Relaxed structures from a DFT study of these cases:
- Ta in place of one Rh atom in the top plane of the stepped Rh(211) surface
- Ta in place of one Rh atom 0.7 Å below the stepped Rh(211) surface
- Ta in place of one Rh atom 2.2 Å below the stepped Rh(211) surface
- Ta in place of one Rh atom 4.5 Å below the stepped Rh(211) surface

They can include metastable forms, forms that only their symmetry keeps from distorting, and reference structures, such as a clean host or a free molecule. Many lattices were held, and may come from another functional. Learned potentials proposed many of the starting structures, and made any amorphous part.

A slab (55 Rh and 1 Ta atoms), relaxed in rev-vdW-DF2 with the first 16 atoms held:
56
Lattice="8.5123 0 0 -1.7025 8.3403 0 0 0 23.6" pbc="T T F"
Rh 4.256 1.738 5.5
Rh 5.959 3.823 5.5
Rh -0.851 5.908 5.5
Rh 0.851 7.993 5.5
Rh 6.81 1.39 6.277
Rh 0 3.475 6.277
Rh 1.702 5.56 6.277
Rh 3.405 7.645 6.277
Rh 0.851 1.042 7.054
Rh 2.554 3.128 7.054
Rh 4.256 5.213 7.054
Rh 5.959 7.298 7.054
Rh 3.405 0.695 7.831
Rh 5.107 2.78 7.831
Rh 6.81 4.865 7.831
Rh 0 6.95 7.831
Rh 5.977 0.336 8.577
Rh 7.676 2.417 8.577
Rh 0.87 4.506 8.576
Rh 2.569 6.587 8.576
Rh 1.714 2.075 9.376
Rh 3.416 4.161 9.384
Rh 5.119 6.246 9.376
Rh -1.694 8.333 9.381
Rh 4.265 1.729 10.144
Rh 5.969 3.816 10.144
Rh -0.847 5.904 10.139
Rh 0.856 7.989 10.139
Rh 6.811 1.389 10.898
Rh 0.011 3.485 10.878
Rh 1.709 5.555 10.904
Rh 3.397 7.632 10.878
Rh 0.845 1.04 11.698
Rh 2.545 3.123 11.706
Rh 4.259 5.222 11.706
Rh 5.96 7.304 11.698
Rh 0.006 6.945 12.441
Rh 3.392 0.699 12.451
Rh 5.101 2.785 12.456
Rh 6.803 4.877 12.451
Rh 5.972 0.346 13.245
Rh 7.665 2.42 13.245
Rh 0.857 4.508 13.212
Rh 2.564 6.599 13.212
Rh 0 0 14.141
Rh 1.683 2.082 14.056
Rh 3.413 4.163 14.067
Rh 5.106 6.275 14.056
Rh -0.857 5.895 14.738
Rh 0.863 8.001 14.738
Rh 4.267 1.759 14.753
Rh 5.94 3.808 14.753
Ta 6.831 1.373 15.435
Rh -0.042 3.496 15.492
Rh 1.671 5.586 15.462
Rh 3.376 7.682 15.492

A slab (55 Rh and 1 Ta atoms), relaxed in rev-vdW-DF2 with the first 16 atoms held:
56
Lattice="8.5123 0 0 -1.7025 8.3403 0 0 0 23.6" pbc="T T F"
Rh 4.256 1.738 5.5
Rh 5.959 3.823 5.5
Rh -0.851 5.908 5.5
Rh 0.851 7.993 5.5
Rh 6.81 1.39 6.277
Rh 0 3.475 6.277
Rh 1.702 5.56 6.277
Rh 3.405 7.645 6.277
Rh 0.851 1.042 7.054
Rh 2.554 3.128 7.054
Rh 4.256 5.213 7.054
Rh 5.959 7.298 7.054
Rh 3.405 0.695 7.831
Rh 5.107 2.78 7.831
Rh 6.81 4.865 7.831
Rh 0 6.95 7.831
Rh 5.973 0.336 8.583
Rh 7.68 2.415 8.582
Rh 0.871 4.502 8.586
Rh 2.575 6.588 8.582
Rh 1.716 2.075 9.382
Rh 3.417 4.159 9.382
Rh 5.114 6.249 9.375
Rh -1.696 8.335 9.375
Rh 4.261 1.733 10.15
Rh 5.975 3.829 10.115
Rh -0.842 5.9 10.135
Rh 0.849 7.976 10.115
Rh 6.809 1.386 10.91
Rh -0.003 3.471 10.912
Rh 1.706 5.564 10.912
Rh 3.409 7.647 10.91
Rh 0.848 1.044 11.699
Rh 2.552 3.129 11.711
Rh 4.254 5.216 11.699
Rh 5.978 7.282 11.685
Rh 6.798 4.868 12.439
Rh -0.005 6.961 12.439
Rh 3.403 0.71 12.49
Rh 5.093 2.779 12.49
Rh 5.972 0.337 13.231
Rh 7.649 2.424 13.233
Rh 0.859 4.511 13.228
Rh 2.56 6.616 13.233
Rh 5.128 6.241 14.041
Rh -1.684 8.322 14.041
Rh 1.703 2.093 14.067
Rh 3.397 4.167 14.067
Rh -0.854 5.91 14.746
Ta 4.294 1.707 14.757
Rh 5.971 3.83 14.764
Rh 0.847 7.979 14.764
Rh 6.773 1.429 15.497
Rh -0.032 3.519 15.473
Rh 1.653 5.583 15.473
Rh 3.359 7.673 15.497

A slab (55 Rh and 1 Ta atoms), relaxed in rev-vdW-DF2 with the first 16 atoms held:
56
Lattice="8.5123 0 0 -1.7025 8.3403 0 0 0 23.6" pbc="T T F"
Rh 4.256 1.738 5.5
Rh 5.959 3.823 5.5
Rh -0.851 5.908 5.5
Rh 0.851 7.993 5.5
Rh 6.81 1.39 6.277
Rh 0 3.475 6.277
Rh 1.702 5.56 6.277
Rh 3.405 7.645 6.277
Rh 0.851 1.042 7.054
Rh 2.554 3.128 7.054
Rh 4.256 5.213 7.054
Rh 5.959 7.298 7.054
Rh 3.405 0.695 7.831
Rh 5.107 2.78 7.831
Rh 6.81 4.865 7.831
Rh 0 6.95 7.831
Rh 5.977 0.332 8.584
Rh 7.684 2.422 8.56
Rh 0.872 4.501 8.586
Rh 2.569 6.583 8.56
Rh 1.713 2.071 9.382
Rh 3.42 4.163 9.382
Rh 5.122 6.249 9.378
Rh -1.693 8.327 9.378
Rh 4.271 1.725 10.146
Rh 5.967 3.816 10.145
Rh -0.826 5.887 10.131
Rh 0.859 7.986 10.145
Rh 6.812 1.388 10.906
Rh 0.005 3.469 10.912
Rh 1.71 5.556 10.912
Rh 3.407 7.643 10.906
Rh 0.824 1.04 11.693
Rh 2.552 3.129 11.701
Rh 4.253 5.239 11.693
Rh 5.953 7.302 11.718
Rh 6.803 4.869 12.448
Rh -0.005 6.957 12.448
Rh 3.403 0.701 12.462
Rh 5.101 2.781 12.462
Rh 7.672 2.408 13.232
Rh 0.865 4.506 13.224
Rh 2.58 6.597 13.232
Ta 5.949 0.356 13.312
Rh 1.709 2.064 14.053
Rh 3.426 4.168 14.053
Rh 5.131 6.223 14.063
Rh -1.666 8.324 14.063
Rh -0.845 5.902 14.723
Rh 4.246 1.746 14.789
Rh 5.975 3.783 14.76
Rh 0.893 7.984 14.76
Rh 6.794 1.416 15.504
Rh -0.01 3.512 15.458
Rh 1.664 5.562 15.458
Rh 3.376 7.656 15.504

A slab (55 Rh and 1 Ta atoms), relaxed in rev-vdW-DF2 with the first 16 atoms held:
56
Lattice="8.5123 0 0 -1.7025 8.3403 0 0 0 23.6" pbc="T T F"
Rh 4.256 1.738 5.5
Rh 5.959 3.823 5.5
Rh -0.851 5.908 5.5
Rh 0.851 7.993 5.5
Rh 6.81 1.39 6.277
Rh 0 3.475 6.277
Rh 1.702 5.56 6.277
Rh 3.405 7.645 6.277
Rh 0.851 1.042 7.054
Rh 2.554 3.128 7.054
Rh 4.256 5.213 7.054
Rh 5.959 7.298 7.054
Rh 3.405 0.695 7.831
Rh 5.107 2.78 7.831
Rh 6.81 4.865 7.831
Rh 0 6.95 7.831
Rh 5.978 0.342 8.597
Rh 7.67 2.415 8.597
Rh 0.866 4.505 8.58
Rh 2.569 6.591 8.58
Rh 1.688 2.081 9.379
Rh 3.41 4.166 9.391
Rh 5.109 6.27 9.379
Rh -1.695 8.334 9.388
Rh 4.256 1.733 10.152
Rh 5.963 3.824 10.152
Rh -0.847 5.901 10.15
Rh 0.858 7.989 10.15
Ta 6.807 1.392 10.921
Rh 0.01 3.479 10.92
Rh 1.705 5.558 10.919
Rh 3.403 7.635 10.92
Rh 0.852 1.041 11.714
Rh 2.556 3.129 11.719
Rh 4.256 5.21 11.719
Rh 5.96 7.297 11.714
Rh 3.425 0.699 12.473
Rh 5.102 2.785 12.472
Rh 6.81 4.844 12.473
Rh -0.005 6.954 12.458
Rh 0.868 4.503 13.243
Rh 2.571 6.59 13.243
Rh 5.983 0.343 13.251
Rh 7.671 2.409 13.251
Rh 1.718 2.077 14.082
Rh 3.404 4.171 14.118
Rh 5.118 6.241 14.082
Rh -1.696 8.335 14.082
Rh -0.854 5.908 14.745
Rh 0.85 7.995 14.745
Rh 4.261 1.734 14.77
Rh 5.963 3.818 14.77
Rh 6.778 1.416 15.491
Rh -0.011 3.533 15.504
Rh 1.659 5.596 15.482
Rh 3.346 7.644 15.504
